Relaxed structures: P63/mmc CuScO2(11-20) on P4mm BaTiO3(100)

1 cell of CuScO2(11-20) on 4 of BaTiO3(100), with [1-100] along [011]; the film is strained by +2.1% and −0.6% in the plane and −0.2% along its normal. The learned potential PET-MAD placed the film on the substrate, for up to three pairs of terminations. DFT then relaxed up to 6 Å on each side of the interface, with the rest of the substrate held and the rest of the film rigid, and the same atoms of each slab alone.

The interface (20 Ba, 24 Cu, 108 O, 24 Sc and 20 Ti atoms), relaxed in r2SCAN+rVV10:
196
Lattice="3.9762 4.0379 0 -7.9523 8.0758 0 0 0 51.2" pbc="T T F"
O -1.995 6.006 6.818
O 1.981 6.006 6.818
O -5.971 10.044 6.818
O -1.995 10.044 6.818
Ba 0.01 0.02 6.863
Ba -3.967 4.058 6.863
Ba 0.01 4.058 6.863
Ba -3.966 8.096 6.863
O -0.009 1.98 8.729
Ti -1.972 2.074 8.711
Ti 2.004 2.074 8.711
O -1.99 3.969 8.721
O 1.986 3.969 8.721
O -3.985 6.018 8.729
O -0.009 6.018 8.729
Ti -5.949 6.112 8.711
Ti -1.972 6.112 8.711
O -5.966 8.007 8.721
O -1.99 8.007 8.721
O -3.985 10.056 8.729
Ba 0.004 0.014 10.768
Ba -3.973 4.052 10.768
Ba 0.004 4.052 10.768
O -1.99 6.01 10.758
O 1.986 6.01 10.758
Ba -3.973 8.089 10.768
O -5.966 10.048 10.758
O -1.99 10.048 10.758
O 0 1.974 12.729
Ti -1.988 2.087 12.729
Ti 1.988 2.087 12.729
O -1.988 3.953 12.729
O 1.988 3.953 12.729
O -3.976 6.012 12.729
O 0 6.012 12.729
Ti -5.964 6.125 12.729
Ti -1.988 6.125 12.729
O -5.964 7.991 12.729
O -1.988 7.991 12.729
O -3.976 10.05 12.729
Ba 0 0.013 14.717
Ba -3.976 4.051 14.717
Ba 0 4.051 14.717
O -1.988 6.012 14.717
O 1.988 6.012 14.717
Ba -3.976 8.088 14.717
O -5.964 10.05 14.717
O -1.988 10.05 14.717
O 0 1.974 16.705
Ti -1.988 2.087 16.705
Ti 1.988 2.087 16.705
O -1.988 3.953 16.705
O 1.988 3.953 16.705
O -3.976 6.012 16.705
O 0 6.012 16.705
Ti -5.964 6.125 16.705
Ti -1.988 6.125 16.705
O -5.964 7.991 16.705
O -1.988 7.991 16.705
O -3.976 10.05 16.705
Ba 0 0.013 18.693
Ba -3.976 4.051 18.693
Ba 0 4.051 18.693
O -1.988 6.012 18.693
O 1.988 6.012 18.693
Ba -3.976 8.088 18.693
O -5.964 10.05 18.693
O -1.988 10.05 18.693
Ti -1.951 2.103 20.62
O -0.037 1.946 20.655
Ti 2.018 2.066 20.688
O -1.985 3.929 20.658
O 1.958 3.921 20.726
O -4.037 6.031 20.663
O 0.023 6.025 20.715
Ti -5.894 6.103 20.678
Ti -1.927 6.17 20.732
O -5.993 7.971 20.693
O -1.984 8.054 20.714
O -4.031 10.01 20.747
O -2.074 5.998 22.505
Ba -3.957 12.071 22.609
O -1.877 2.015 22.705
Ba -3.921 4.098 22.748
Ba -0.107 4.106 22.72
O -6.06 9.993 22.714
O -5.912 6.09 22.81
Ba -3.93 7.98 22.786
Ti 2.081 5.868 24.526
O 0.081 6.034 24.474
O -4.083 10.045 24.492
Ti 1.879 2.108 24.629
O 1.845 3.922 24.624
O 0.074 1.636 24.771
O -1.623 8.374 24.799
Ti -2.341 10.117 24.76
O -5.801 7.899 24.951
O -1.862 3.448 25.203
Ti -1.128 6.74 25.634
O -2.712 6 25.82
O 2.105 2.17 26.751
O -2.794 10.265 26.837
Sc -6.305 8.242 26.922
Cu 0.877 3.595 26.983
Sc -2.322 4.342 26.957
O -0.349 4.985 26.988
O -0.38 7.676 27.137
Cu -1.515 9.098 27.459
Sc -4.352 10.279 28.317
O -4.92 8.226 28.4
O -7.723 8.267 28.415
Cu -0.985 1.542 28.517
O -2.217 2.866 28.542
Sc -0.236 6.174 28.603
Cu -3.661 6.91 28.587
O -2.341 5.664 28.665
Cu 1.009 3.504 30.05
O -2.954 10.236 29.999
O -5.68 10.274 29.995
Sc -2.309 4.227 30.137
Sc -6.309 8.236 30.061
Cu -1.657 8.944 30.06
O -0.245 4.813 30.181
O -0.371 7.645 30.159
O -4.927 8.219 31.644
O -7.677 8.267 31.646
Sc -4.312 10.261 31.634
Cu -0.985 1.507 31.685
O -2.252 2.811 31.718
O -2.376 5.619 31.725
Sc -0.332 6.243 31.716
Cu -3.655 6.913 31.669
Cu 0.996 3.541 33.274
Sc -2.317 4.213 33.274
O -0.278 4.848 33.274
O -0.381 7.617 33.274
Sc -6.295 8.248 33.273
Cu -1.649 8.932 33.272
O -2.925 10.236 33.273
O -5.693 10.298 33.274
Cu -0.992 1.522 34.876
O -2.266 2.829 34.876
O -2.369 5.598 34.876
Sc -0.329 6.232 34.876
Cu -3.637 6.913 34.874
O -4.913 8.217 34.875
O -7.681 8.279 34.876
Sc -4.307 10.266 34.875
Cu 0.996 3.541 36.478
Sc -2.317 4.213 36.478
O -0.278 4.848 36.478
O -0.381 7.617 36.478
Sc -6.295 8.248 36.477
Cu -1.649 8.932 36.476
O -2.925 10.236 36.477
O -5.693 10.298 36.478
Cu -0.992 1.522 38.08
O -2.266 2.829 38.08
O -2.369 5.598 38.08
Sc -0.329 6.232 38.08
Cu -3.637 6.913 38.078
O -4.913 8.217 38.079
O -7.681 8.279 38.08
Sc -4.307 10.266 38.08
Cu 0.996 3.541 39.682
Sc -2.317 4.213 39.682
O -0.278 4.848 39.682
O -0.381 7.617 39.682
Sc -6.295 8.248 39.682
Cu -1.649 8.932 39.68
O -2.925 10.236 39.681
O -5.693 10.298 39.683
Sc -0.329 6.232 41.215
Sc -4.308 10.266 41.216
Cu -1.003 1.509 41.292
O -2.271 2.83 41.271
O -2.365 5.596 41.271
Cu -3.632 6.917 41.289
O -4.915 8.222 41.271
O -7.678 8.275 41.273
Cu 1.031 3.575 42.792
O -0.271 4.836 42.845
O -0.389 7.626 42.848
Cu -1.692 8.885 42.794
O -2.914 10.225 42.846
O -5.704 10.307 42.849
Sc -2.317 4.212 42.98
Sc -6.296 8.246 42.979
Cu -1.104 1.403 44.257
Sc -0.329 6.229 44.265
Cu -3.525 7.026 44.256
Sc -4.307 10.264 44.268
O -2.367 2.7 44.39
O -2.268 5.724 44.389
O -7.806 8.172 44.39
O -4.788 8.321 44.391

The strained slab of P63/mmc CuScO2(11-20) alone (24 Cu, 48 O and 24 Sc atoms), relaxed in r2SCAN+rVV10:
96
Lattice="3.9762 4.0379 0 -7.9523 8.0758 0 0 0 30.72" pbc="T T F"
O -0.39 4.716 6.647
O -0.284 7.751 6.647
O -5.831 10.192 6.646
O -2.801 10.346 6.646
Cu 0.855 3.405 6.763
Sc -2.325 4.215 6.778
Sc -6.303 8.25 6.775
Cu -1.53 9.061 6.763
Sc -0.338 6.234 8.045
Sc -4.316 10.27 8.046
O -2.263 2.818 8.197
O -2.387 5.61 8.197
O -4.907 8.207 8.195
O -7.699 8.293 8.195
Cu -0.95 1.572 8.267
Cu -3.705 6.852 8.266
Cu 0.971 3.523 9.731
Cu -1.645 8.943 9.732
Sc -2.324 4.214 9.826
O -0.29 4.847 9.758
O -0.383 7.621 9.758
Sc -6.303 8.25 9.825
O -2.93 10.243 9.757
O -5.701 10.296 9.757
Sc -0.337 6.234 11.335
Sc -4.316 10.27 11.336
Cu -0.997 1.524 11.367
O -2.269 2.824 11.371
O -2.38 5.605 11.37
Cu -3.656 6.901 11.368
O -4.913 8.216 11.369
O -7.693 8.285 11.37
Cu 0.99 3.542 12.958
Sc -2.323 4.215 12.957
O -0.285 4.85 12.958
O -0.388 7.618 12.957
Sc -6.301 8.249 12.957
Cu -1.655 8.933 12.956
O -2.931 10.238 12.957
O -5.7 10.3 12.958
Cu -0.999 1.524 14.56
O -2.273 2.831 14.56
O -2.376 5.599 14.56
Sc -0.335 6.234 14.56
Cu -3.643 6.914 14.558
O -4.919 8.219 14.559
O -7.688 8.281 14.56
Sc -4.313 10.268 14.559
Cu 0.99 3.542 16.162
Sc -2.323 4.215 16.162
O -0.285 4.85 16.162
O -0.388 7.618 16.162
Sc -6.301 8.249 16.162
Cu -1.655 8.933 16.16
O -2.931 10.238 16.161
O -5.7 10.3 16.162
Cu -0.999 1.524 17.764
O -2.273 2.831 17.764
O -2.376 5.599 17.764
Sc -0.335 6.234 17.764
Cu -3.643 6.914 17.762
O -4.919 8.219 17.763
O -7.688 8.281 17.764
Sc -4.313 10.268 17.764
Cu 0.99 3.542 19.366
Sc -2.323 4.215 19.366
O -0.285 4.85 19.366
O -0.388 7.618 19.366
Sc -6.301 8.249 19.366
Cu -1.655 8.933 19.364
O -2.931 10.238 19.365
O -5.7 10.3 19.366
Sc -0.336 6.234 20.899
Sc -4.315 10.268 20.9
Cu -1.01 1.511 20.977
O -2.278 2.832 20.954
O -2.372 5.598 20.955
Cu -3.638 6.918 20.973
O -4.922 8.223 20.955
O -7.685 8.277 20.957
Cu 1.024 3.576 22.476
O -0.278 4.838 22.529
O -0.396 7.628 22.532
Cu -1.699 8.887 22.478
O -2.921 10.226 22.53
O -5.71 10.309 22.533
Sc -2.324 4.213 22.664
Sc -6.303 8.248 22.663
Cu -1.11 1.405 23.941
Sc -0.336 6.23 23.949
Cu -3.532 7.028 23.94
Sc -4.314 10.266 23.951
O -2.374 2.701 24.074
O -2.275 5.726 24.073
O -7.813 8.174 24.074
O -4.795 8.322 24.075

The interface (20 Ba, 24 Cu, 108 O, 24 Sc and 20 Ti atoms), relaxed in r2SCAN+rVV10:
196
Lattice="3.9762 4.0379 0 -7.9523 8.0758 0 0 0 51.2" pbc="T T F"
O 0.096 1.929 6.818
O -1.941 3.887 6.84
O 2.035 3.887 6.84
O -3.88 5.967 6.818
O 0.096 5.967 6.818
O -5.917 7.925 6.84
O -1.941 7.925 6.84
O -3.88 10.005 6.818
Ti -2.064 2.096 6.951
Ti 1.912 2.096 6.951
Ti -6.04 6.134 6.951
Ti -2.064 6.134 6.951
Ba -0.019 4.047 8.751
Ba 3.957 4.047 8.751
O -1.966 6.004 8.831
O 2.011 6.004 8.831
Ba -3.995 8.085 8.751
Ba -0.019 8.085 8.751
O -5.942 10.042 8.831
O -1.966 10.042 8.831
O 0.048 1.962 10.818
Ti -2.057 2.101 10.836
Ti 1.919 2.101 10.836
O -1.969 3.935 10.821
O 2.007 3.935 10.821
O -3.928 6 10.818
O 0.048 6 10.818
Ti -6.033 6.139 10.836
Ti -2.057 6.139 10.836
O -5.945 7.973 10.821
O -1.969 7.973 10.821
O -3.928 10.038 10.818
Ba 0 0.013 12.804
Ba -3.976 4.051 12.804
Ba 0 4.051 12.804
O -1.988 6.012 12.804
O 1.988 6.012 12.804
Ba -3.976 8.088 12.804
O -5.964 10.05 12.804
O -1.988 10.05 12.804
O 0 1.974 14.792
Ti -1.988 2.087 14.792
Ti 1.988 2.087 14.792
O -1.988 3.953 14.792
O 1.988 3.953 14.792
O -3.976 6.012 14.792
O 0 6.012 14.792
Ti -5.964 6.125 14.792
Ti -1.988 6.125 14.792
O -5.964 7.991 14.792
O -1.988 7.991 14.792
O -3.976 10.05 14.792
Ba 0 0.013 16.78
Ba -3.976 4.051 16.78
Ba 0 4.051 16.78
O -1.988 6.012 16.78
O 1.988 6.012 16.78
Ba -3.976 8.088 16.78
O -5.964 10.05 16.78
O -1.988 10.05 16.78
O 0 1.974 18.768
Ti -1.988 2.087 18.768
Ti 1.988 2.087 18.768
O -1.988 3.953 18.768
O 1.988 3.953 18.768
O -3.976 6.012 18.768
O 0 6.012 18.768
Ti -5.964 6.125 18.768
Ti -1.988 6.125 18.768
O -5.964 7.991 18.768
O -1.988 7.991 18.768
O -3.976 10.05 18.768
Ba 0.003 0.013 20.74
Ba -3.982 4.044 20.742
O -1.991 5.997 20.717
O -5.958 10.048 20.716
Ba -0.001 4.048 20.752
O 1.99 6.017 20.781
Ba -3.976 8.088 20.752
O -1.988 10.056 20.777
Ti -1.995 2.063 22.714
Ti -5.97 6.111 22.714
O -0.011 1.965 22.773
Ti 1.992 2.099 22.809
O -1.991 3.925 22.766
O 2.001 4.003 22.766
O -4.009 6.002 22.759
O 0.027 6.023 22.774
Ti -2.006 6.108 22.808
O -5.972 7.978 22.77
O -1.977 8.013 22.775
O -3.937 10.058 22.761
O -2.036 5.95 24.605
O -5.912 10.082 24.608
Ba -0.008 4.039 24.736
Ba -7.916 8.111 24.662
Ba -3.979 8.078 24.73
Ba -0.026 8.052 24.657
O 1.991 6.027 24.916
O -1.985 10.072 24.909
O 0.009 2.545 27.035
O 0.003 5.485 27.045
Sc 1.992 6.037 26.981
O -5.444 8.036 27.038
O -2.493 8.073 27.027
Sc -1.983 10.076 26.976
Cu -1.333 6.694 27.263
Cu -6.602 9.418 27.273
O -2.049 3.396 28.491
Sc 0.011 4.011 28.464
O 2.07 4.633 28.484
Cu -3.305 4.686 28.535
O -4.556 5.982 28.479
Sc -3.965 8.049 28.458
O -3.38 10.119 28.485
Cu -4.631 11.414 28.534
O 0.054 2.618 30.115
O -0.029 5.405 30.117
Sc 2 6.03 30.118
Cu -1.302 6.716 30.067
O -2.573 8.028 30.11
O -5.356 8.069 30.112
Cu -6.625 9.383 30.067
Sc -1.977 10.068 30.114
O -2.033 3.379 31.691
Sc 0.013 4.011 31.684
O 2.061 4.642 31.689
Cu -3.309 4.676 31.695
O -4.565 5.99 31.687
Sc -3.965 8.048 31.682
O -3.362 10.104 31.689
Cu -4.62 11.418 31.696
O 0.067 2.627 33.285
O -0.037 5.395 33.285
Sc 2.004 6.029 33.285
Cu -1.304 6.71 33.283
O -2.58 8.014 33.284
O -5.349 8.076 33.285
Cu -6.612 9.395 33.285
Sc -1.974 10.064 33.284
O -2.025 3.376 34.887
Sc 0.016 4.011 34.887
O 2.054 4.646 34.887
Cu -3.292 4.691 34.885
O -4.568 5.995 34.886
Sc -3.962 8.045 34.887
O -3.361 10.095 34.887
Cu -4.624 11.414 34.887
O 0.067 2.627 36.489
O -0.037 5.395 36.489
Sc 2.004 6.029 36.489
Cu -1.304 6.71 36.487
O -2.58 8.014 36.488
O -5.349 8.076 36.489
Cu -6.612 9.395 36.489
Sc -1.974 10.064 36.489
O -2.025 3.376 38.091
Sc 0.016 4.011 38.091
O 2.054 4.646 38.091
Cu -3.292 4.691 38.089
O -4.568 5.995 38.09
Sc -3.962 8.045 38.091
O -3.361 10.095 38.092
Cu -4.624 11.414 38.091
O 0.067 2.627 39.693
O -0.037 5.395 39.693
Sc 2.004 6.029 39.693
Cu -1.304 6.71 39.691
O -2.58 8.014 39.692
O -5.349 8.076 39.694
Cu -6.612 9.395 39.693
Sc -1.974 10.064 39.693
Sc 0.015 4.01 41.226
Sc -3.963 8.045 41.227
O -2.021 3.375 41.282
O 2.049 4.647 41.282
Cu -3.287 4.695 41.3
O -4.571 6 41.282
O -3.357 10.091 41.284
Cu -4.635 11.401 41.304
Cu -1.347 6.664 42.805
Cu -6.577 9.429 42.803
O 0.073 2.615 42.856
O -0.044 5.404 42.859
O -2.57 8.003 42.857
O -5.359 8.086 42.86
Sc 2.003 6.028 42.991
Sc -1.975 10.062 42.99
Sc 0.016 4.007 44.276
Cu -3.181 4.804 44.267
Sc -3.962 8.043 44.279
Cu -4.735 11.295 44.268
O -1.923 3.503 44.4
O 1.953 4.516 44.401
O -4.444 6.099 44.402
O -3.486 9.988 44.401
